Relaxed crystal structures

Ca8Gd15CuO32 (C2/m), relaxed in r2SCAN:
{"group": "C2/m", "cell": {"a": 13.524, "b": 13.741, "c": 9.766, "beta": 90.87}, "sites": [["Cu", "2a", 0, 0, 0], ["Gd", "2b", 0, 0.5, 0], ["Gd", "4f", 0.25, 0.25, 0.5], ["Gd", "4i", 0.241, 0, -0.0041], ["Gd", "4h", 0, 0.2542, 0.5], ["Gd", "8j", 0.1144, 0.1224, 0.2487], ["Gd", "8j", 0.6271, 0.1246, 0.2499], ["Ca", "4i", 0.3727, 0, 0.3696], ["Ca", "4i", 0.8741, 0, 0.3917], ["Ca", "8j", 0.1245, 0.2477, 0.8756], ["O", "4i", 0.2329, 0, 0.2312], ["O", "4i", 0.7415, 0, 0.2383], ["O", "8j", 0.4912, 0.2457, 0.738], ["O", "4i", 0.0121, 0, 0.2763], ["O", "4i", 0.5114, 0, 0.234], ["O", "8j", 0.2623, 0.2517, 0.7416], ["O", "8j", 0.1006, 0.0993, 0.0061], ["O", "8j", 0.6307, 0.1137, 0.0116], ["O", "8j", 0.3759, 0.359, 0.5164], ["O", "8j", 0.3731, 0.1334, 0.5134]]}

Ca8Gd15AuO32 (C2/m), relaxed in r2SCAN:
{"group": "C2/m", "cell": {"a": 13.595, "b": 13.791, "c": 9.77, "beta": 90.81}, "sites": [["Au", "2a", 0, 0, 0], ["Gd", "2b", 0, 0.5, 0], ["Gd", "4f", 0.25, 0.25, 0.5], ["Gd", "4i", 0.244, 0, -0.0032], ["Gd", "4h", 0, 0.2546, 0.5], ["Gd", "8j", 0.1156, 0.1226, 0.2516], ["Gd", "8j", 0.6275, 0.1245, 0.2504], ["Ca", "4i", 0.3736, 0, 0.3702], ["Ca", "4i", 0.8749, 0, 0.3973], ["Ca", "8j", 0.1251, 0.2504, 0.8735], ["O", "4i", 0.2334, 0, 0.2317], ["O", "4i", 0.7417, 0, 0.2383], ["O", "8j", 0.4903, 0.2458, 0.7381], ["O", "4i", 0.0178, 0, 0.2969], ["O", "4i", 0.5121, 0, 0.2345], ["O", "8j", 0.2628, 0.2519, 0.7409], ["O", "8j", 0.1073, 0.1057, 0.0064], ["O", "8j", 0.6299, 0.1126, 0.0115], ["O", "8j", 0.3753, 0.3568, 0.5148], ["O", "8j", 0.3731, 0.1332, 0.5131]]}

Ca8Gd15AuO32 (C2/m), relaxed in HSE06:
{"group": "C2/m", "cell": {"a": 13.598, "b": 13.786, "c": 9.792, "beta": 90.68}, "sites": [["Au", "2a", 0, 0, 0], ["Gd", "2b", 0, 0.5, 0], ["Gd", "4f", 0.25, 0.25, 0.5], ["Gd", "4i", 0.2441, 0, -0.003], ["Gd", "4h", 0, 0.2544, 0.5], ["Gd", "8j", 0.1162, 0.1226, 0.2522], ["Gd", "8j", 0.6276, 0.1245, 0.2503], ["Ca", "4i", 0.3737, 0, 0.3707], ["Ca", "4i", 0.8754, 0, 0.3962], ["Ca", "8j", 0.1244, 0.2502, 0.8731], ["O", "4i", 0.2339, 0, 0.2315], ["O", "4i", 0.7415, 0, 0.2375], ["O", "8j", 0.49, 0.2461, 0.7377], ["O", "4i", 0.0181, 0, 0.2957], ["O", "4i", 0.5121, 0, 0.2341], ["O", "8j", 0.2624, 0.2515, 0.7404], ["O", "8j", 0.1068, 0.1047, 0.0075], ["O", "8j", 0.6298, 0.1129, 0.0118], ["O", "8j", 0.3751, 0.3569, 0.5149], ["O", "8j", 0.3733, 0.1335, 0.5135]]}

Ca8Gd15AgO32 (C2/m), relaxed in r2SCAN:
{"group": "C2/m", "cell": {"a": 13.593, "b": 13.771, "c": 9.772, "beta": 90.7}, "sites": [["Ag", "2a", 0, 0, 0], ["Gd", "2b", 0, 0.5, 0], ["Gd", "4f", 0.25, 0.25, 0.5], ["Gd", "4i", 0.2438, 0, -0.0029], ["Gd", "4h", 0, 0.2538, 0.5], ["Gd", "8j", 0.1162, 0.1228, 0.2507], ["Gd", "8j", 0.627, 0.1246, 0.2501], ["Ca", "4i", 0.3734, 0, 0.3708], ["Ca", "4i", 0.8742, 0, 0.3908], ["Ca", "8j", 0.1249, 0.2502, 0.8737], ["O", "4i", 0.2337, 0, 0.2324], ["O", "4i", 0.7409, 0, 0.2379], ["O", "8j", 0.4904, 0.2461, 0.7376], ["O", "4i", 0.0139, 0, 0.2795], ["O", "4i", 0.5117, 0, 0.2348], ["O", "8j", 0.2625, 0.2516, 0.7403], ["O", "8j", 0.1091, 0.1064, 0.0071], ["O", "8j", 0.6294, 0.1129, 0.0117], ["O", "8j", 0.3755, 0.3587, 0.5151], ["O", "8j", 0.3733, 0.1338, 0.5131]]}

Ca8Gd15MnO32 (C2/m), relaxed in r2SCAN:
{"group": "C2/m", "cell": {"a": 13.565, "b": 13.726, "c": 9.734, "beta": 90.69}, "sites": [["Mn", "2a", 0, 0, 0], ["Gd", "2b", 0, 0.5, 0], ["Gd", "4f", 0.25, 0.25, 0.5], ["Gd", "4i", 0.2422, 0, -0.004], ["Gd", "4h", 0, 0.2525, 0.5], ["Gd", "8j", 0.1171, 0.1232, 0.2468], ["Gd", "8j", 0.626, 0.1247, 0.2499], ["Ca", "4i", 0.3726, 0, 0.3709], ["Ca", "4i", 0.8755, 0, 0.3814], ["Ca", "8j", 0.1244, 0.2472, 0.8766], ["O", "4i", 0.2337, 0, 0.2326], ["O", "4i", 0.7401, 0, 0.239], ["O", "8j", 0.4906, 0.247, 0.738], ["O", "4i", 0.0084, 0, 0.2464], ["O", "4i", 0.5111, 0, 0.2355], ["O", "8j", 0.2623, 0.2512, 0.7411], ["O", "8j", 0.1053, 0.1018, 0.0065], ["O", "8j", 0.6293, 0.1138, 0.0119], ["O", "8j", 0.3763, 0.362, 0.5157], ["O", "8j", 0.3737, 0.1349, 0.5125]]}

Ca8Gd15AuO32 (C2/m), relaxed in r2SCAN:
{"group": "C2/m", "cell": {"a": 13.595, "b": 13.772, "c": 11.982, "beta": 125.2}, "sites": [["Au", "2a", 0, 0, 0], ["Gd", "2b", 0, 0.5, 0], ["Gd", "4f", 0.25, 0.25, 0.5], ["Gd", "4i", 0.2451, 0, -0.001], ["Gd", "4h", 0, 0.2523, 0.5], ["Gd", "8j", 0.2437, 0.1212, 0.2531], ["Gd", "8j", 0.7504, 0.1261, 0.2489], ["Ca", "4i", 0.5646, 0, 0.3769], ["Ca", "4i", 0.0648, 0, 0.387], ["Ca", "8j", 0.0614, 0.2496, 0.8733], ["O", "4i", 0.3523, 0, 0.2331], ["O", "4i", 0.857, 0, 0.2357], ["O", "8j", 0.3591, 0.2489, 0.7375], ["O", "4i", 0.1623, 0, 0.2925], ["O", "4i", 0.6292, 0, 0.2348], ["O", "8j", 0.1328, 0.2523, 0.7404], ["O", "8j", 0.1124, 0.1053, 0.0084], ["O", "8j", 0.6342, 0.1134, 0.0105], ["O", "8j", 0.1296, 0.3619, 0.5102], ["O", "8j", 0.1327, 0.1377, 0.5179]]}

Ca8Gd15AuO32 (R-3m), relaxed in HSE06:
{"group": "R-3m", "cell": {"a": 13.8, "c": 16.637}, "sites": [["Ca", "6c", 0, 0, 0.1278], ["Ca", "18h", 0.1685, 0.8315, 0.4577], ["Gd", "9d", 0.5, 0, 0.5], ["Gd", "18f", 0.2493, 0, 0], ["Gd", "18h", 0.0832, 0.9168, 0.6606], ["Au", "3b", 0, 0, 0.5], ["O", "6c", 0, 0, 0.2672], ["O", "18h", 0.0764, 0.9236, 0.4173], ["O", "18h", 0.091, 0.909, 0.9197], ["O", "18h", 0.1653, 0.8347, 0.0726], ["O", "36i", 0.0168, 0.2571, 0.744]]}

Ca8Gd15AuO32 (Cm), relaxed in r2SCAN:
{"group": "Cm", "cell": {"a": 13.77, "b": 13.848, "c": 9.691, "beta": 90.24}, "sites": [["Au", "2a", 0.8755, 0, 0.2847], ["Ca", "2a", 0.0016, 0, 0.9953], ["Ca", "2a", 0.3741, 0, 0.3766], ["Ca", "2a", 0.6271, 0, 0.623], ["Ca", "2a", 0.1217, 0, 0.6208], ["Ca", "4b", 0.1262, 0.2501, 0.8775], ["Ca", "4b", 0.8738, 0.2486, 0.125], ["Gd", "2a", 0.4992, 0, -0.0007], ["Gd", "2a", 0.2471, 0, -0.0032], ["Gd", "2a", 0.7515, 0, 0.997], ["Gd", "4b", 0.2498, 0.251, 0.5021], ["Gd", "4b", -0.0004, 0.249, 0.5011], ["Gd", "4b", 0.1278, 0.1269, 0.2473], ["Gd", "4b", 0.878, 0.1243, 0.7521], ["Gd", "4b", 0.6208, 0.1269, 0.2508], ["Gd", "4b", 0.3749, 0.125, 0.75], ["O", "2a", 0.2366, 0, 0.2388], ["O", "2a", 0.7621, 0, 0.7659], ["O", "2a", 0.7344, 0, 0.2486], ["O", "2a", 0.262, 0, 0.759], ["O", "2a", 0.0157, 0, 0.2532], ["O", "2a", 0.9872, 0, 0.7583], ["O", "2a", 0.5123, 0, 0.24], ["O", "2a", 0.4883, 0, 0.7611], ["O", "4b", 0.4887, 0.2494, 0.7399], ["O", "4b", 0.5124, 0.2498, 0.2608], ["O", "4b", 0.2627, 0.25, 0.7396], ["O", "4b", 0.7363, 0.249, 0.2617], ["O", "4b", 0.1276, 0.1146, 0.014], ["O", "4b", 0.8717, 0.1142, 0.9876], ["O", "4b", 0.6254, 0.1117, 0.0143], ["O", "4b", 0.3752, 0.1125, 0.9888], ["O", "4b", 0.8746, 0.1446, 0.5198], ["O", "4b", 0.1258, 0.1385, 0.4876], ["O", "4b", 0.3748, 0.1374, 0.5109], ["O", "4b", 0.6237, 0.1375, 0.4885]]}
